Relaxed point defects in Hg2Ta2O7 (Fd-3m)

Each is one defect in a periodic cell, named by the atoms that it adds and removes. Nearby atoms may have rearranged, and its site needn't be the most stable one. Unless it was free, the lattice is the bulk crystal's, which may come from another functional.

One O vacancy (Hg16O55Ta16, charge +2), loosely relaxed in r2SCAN:
87
Lattice="0 10.4824 0 -10.4824 0 0 0 0 10.4824" pbc="T T T"
Hg -10.48 0.006 0.004
Ta -2.625 2.624 0
Hg -2.546 7.804 0.002
Ta -7.861 7.887 0.023
O -1.352 3.951 0.68
O -6.569 9.29 0.733
O -9.178 1.301 1.317
O -1.954 1.312 1.312
O -4.024 3.23 1.292
O -9.168 4.529 1.279
O -7.154 6.544 1.306
O -3.907 6.547 1.312
O -0.67 6.552 1.308
O -9.165 8.558 1.339
O -4.016 9.869 1.314
O -6.589 3.779 1.872
O -1.35 9.151 1.932
Hg -10.479 2.614 2.614
Ta -7.866 5.214 2.591
Hg -2.544 5.295 2.615
Hg -5.239 7.853 2.627
Ta 0 7.861 2.622
Hg -7.877 10.465 2.64
Ta -2.625 10.477 2.619
Ta -5.15 2.8 2.796
O -4.053 1.271 3.18
O -9.156 6.528 3.261
O -6.576 1.887 3.812
O -8.528 3.921 3.921
O -1.281 3.932 3.925
O -6.488 5.802 3.858
O -1.311 7.171 3.929
O -9.824 9.158 3.947
O -3.313 9.173 3.922
O -1.366 0.685 3.955
O -4.402 3.965 3.988
O -6.57 9.135 3.966
O -9.175 1.286 4.543
O -3.958 6.563 4.573
Ta -7.865 2.597 5.216
Hg -10.471 5.237 5.237
Hg -7.911 7.877 5.226
Ta -2.616 7.861 5.237
Hg -5.242 10.475 5.247
Ta -0.004 10.481 5.244
Hg -2.543 2.622 5.301
Ta -5.256 5.288 5.292
O -6.504 3.877 5.828
O -1.316 9.172 5.93
O -9.158 3.265 6.534
O -6.029 6.551 6.541
O -3.967 8.521 6.524
O -7.156 1.309 6.554
O -3.909 1.308 6.552
O -0.674 1.314 6.552
O -3.952 4.572 6.562
O -9.167 6.552 6.552
O -1.96 6.552 6.55
O -9.165 9.846 6.578
O -1.309 3.935 7.17
O -6.503 9.23 7.281
Hg -2.544 0.004 7.804
Ta -5.262 7.805 7.802
Ta -7.864 0.028 7.888
Hg -5.239 2.632 7.852
Ta 0.001 2.623 7.861
Hg -7.909 5.226 7.875
Ta -2.615 5.241 7.864
Hg -10.47 7.866 7.868
O -3.958 6.537 8.524
O -9.166 1.342 8.572
O -6.561 3.973 9.128
O -4.408 9.122 9.108
O -1.352 1.941 9.153
O -9.82 3.947 9.156
O -3.311 3.927 9.172
O -1.311 5.931 9.169
O -6.504 7.274 9.22
O -8.527 9.182 9.183
O -1.284 9.176 9.17
O -6.582 0.738 9.311
O -9.157 6.57 9.838
O -4.025 1.328 9.884
Ta -5.14 10.298 10.297
Hg -7.879 2.639 10.46
Ta -10.481 5.244 10.48
Hg -5.238 5.25 10.47

Ta in place of one O atom (Hg16O55Ta17, charge +3), loosely relaxed in r2SCAN:
88
Lattice="0 10.4824 0 -10.4824 0 0 0 0 10.4824" pbc="T T T"
Ta -2.48 2.633 0.017
Ta -7.91 8.029 0.043
O -6.518 9.28 0.647
Hg -8.55 1.769 0.72
O -1.11 3.9 0.697
O -5.754 1.4 1.222
O -9.045 4.647 1.156
O -3.988 6.527 1.253
O -0.735 6.528 1.281
O -3.869 9.746 1.285
O -3.686 3.229 1.421
O -7.259 6.718 1.355
O -9.292 8.725 1.401
O -1.456 1.282 1.547
O -6.386 4.055 1.892
O -1.198 9.253 2.011
Ta -10.303 0.153 2.483
Ta -7.77 5.254 2.518
Ta -5.195 2.686 2.577
Hg -2.756 5.288 2.644
Ta -0.027 7.621 2.647
Hg -5.219 7.771 2.619
Hg -0.119 3.165 2.684
Ta -2.799 10.439 2.675
Hg -7.515 10.392 2.751
O -9.165 6.499 3.341
O -3.891 1.328 3.36
O -8.606 3.843 3.678
O -6.533 1.999 3.819
O -1.217 0.555 3.869
O -6.576 5.901 3.933
O -1.35 7.202 3.938
O -9.895 9.217 3.858
O -4.542 3.928 3.97
O -3.274 9.163 3.951
O -1.494 4.172 4.118
O -6.305 9.006 4.085
O -9.387 1.259 4.246
O -3.971 6.537 4.578
Ta -7.919 2.594 5.079
Hg -2.692 2.7 5.313
Ta -5.298 5.207 5.263
Hg -7.772 7.814 5.281
Ta -2.697 7.794 5.307
Hg -5.218 10.466 5.346
Hg -0.015 5.289 5.357
Ta -0.038 10.433 5.463
O -6.673 3.896 5.773
O -1.338 9.146 5.913
O -7.304 1.233 6.319
O -9.283 3.256 6.317
O -9.142 9.735 6.543
O -0.754 1.31 6.555
O -3.997 1.358 6.606
O -4.003 4.56 6.607
O -9.119 6.536 6.585
O -5.93 6.531 6.576
O -1.958 6.529 6.57
O -3.953 8.529 6.567
O -1.372 3.913 7.164
O -6.545 9.175 7.173
Ta -7.777 0.069 7.833
Ta -10.433 2.702 7.808
Hg -10.477 7.785 7.842
Hg -2.727 10.466 7.846
Hg -5.259 2.7 7.859
Ta -2.652 5.221 7.884
Hg -7.787 5.254 7.859
Ta -5.291 7.843 7.908
O -9.072 1.425 8.376
O -3.974 6.519 8.547
O -6.404 0.724 9.048
O -9.777 4.093 8.979
O -6.407 4.082 9.019
O -1.425 9.043 8.979
O -1.165 1.981 9.181
O -1.345 5.918 9.178
O -6.624 7.317 9.219
O -4.529 9.161 9.164
O -8.531 9.343 9.196
O -3.18 3.882 9.257
O -9.231 6.739 9.84
O -3.665 1.21 9.934
Hg -0.087 10.47 10.096
Ta -5.194 0.047 10.419
Ta -10.396 5.28 10.372
Hg -5.258 5.256 10.401
Hg -2.656 7.814 10.401

Ta in place of one O atom (Hg16O55Ta17, charge +2, atomic moments summing to 0.8 μB), loosely relaxed in r2SCAN:
88
Lattice="0 10.4824 0 -10.4824 0 0 0 0 10.4824" pbc="T T T"
Ta -2.509 2.588 0.042
Ta -7.9 7.978 0.04
O -1.185 3.908 0.675
O -6.551 9.27 0.656
Hg -8.593 1.824 0.751
O -3.966 6.526 1.248
O -5.762 1.36 1.27
O -9.112 4.669 1.257
O -0.743 6.545 1.282
O -7.217 6.678 1.349
O -3.915 9.733 1.276
O -1.766 1.249 1.416
O -3.784 3.273 1.365
O -9.246 8.677 1.394
O -6.451 4.018 1.907
O -1.207 9.269 2.009
Ta -10.311 0.179 2.446
Ta -5.212 2.695 2.583
Ta -7.78 5.259 2.566
Hg -2.724 5.277 2.623
Ta -0.02 7.644 2.633
Hg -5.216 7.772 2.618
Ta -2.83 10.459 2.633
Hg -0.068 3.034 2.705
Hg -7.504 10.438 2.705
O -3.908 1.338 3.375
O -9.145 6.555 3.364
O -1.199 0.626 3.81
O -6.537 1.981 3.844
O -8.53 3.92 3.813
O -9.866 9.276 3.813
O -6.548 5.933 3.94
O -1.319 7.22 3.944
O -3.26 9.168 3.944
O -4.533 3.94 3.95
O -6.337 9.043 4.048
O -1.45 4.156 4.066
O -9.275 1.246 4.354
O -3.945 6.545 4.563
Ta -7.898 2.592 5.133
Hg -2.674 2.709 5.292
Ta -5.275 5.211 5.266
Hg -0.007 5.278 5.348
Hg -7.771 7.818 5.279
Ta -2.678 7.806 5.302
Hg -5.215 10.474 5.34
Ta -0.018 10.462 5.439
O -6.606 3.895 5.812
O -1.319 9.169 5.88
O -7.232 1.256 6.398
O -9.232 3.267 6.397
O -0.762 1.344 6.507
O -9.134 9.725 6.505
O -3.977 1.365 6.603
O -3.957 4.572 6.58
O -9.114 6.521 6.598
O -5.911 6.536 6.571
O -1.94 6.547 6.569
O -3.938 8.547 6.564
O -1.327 3.943 7.147
O -6.538 9.168 7.152
Ta -7.795 0.037 7.835
Ta -10.451 2.688 7.83
Hg 0 7.775 7.845
Hg -2.712 10.477 7.845
Hg -5.241 2.693 7.865
Hg -7.788 5.246 7.864
Ta -2.641 5.209 7.901
Ta -5.277 7.846 7.901
O -9.149 1.337 8.348
O -3.942 6.542 8.533
O -6.398 4.082 9.019
O -1.426 9.05 8.966
O -6.493 0.72 9.099
O -1.242 1.981 9.142
O -9.765 3.995 9.08
O -8.511 9.244 9.145
O -3.191 3.902 9.231
O -1.308 5.925 9.168
O -6.586 7.288 9.217
O -4.546 9.177 9.161
O -9.205 6.669 9.846
O -3.794 1.267 9.854
Hg -0.059 10.448 10.147
Ta -5.229 0.051 10.409
Ta -10.42 5.247 10.402
Hg -5.24 5.246 10.408
Hg -2.652 7.826 10.391
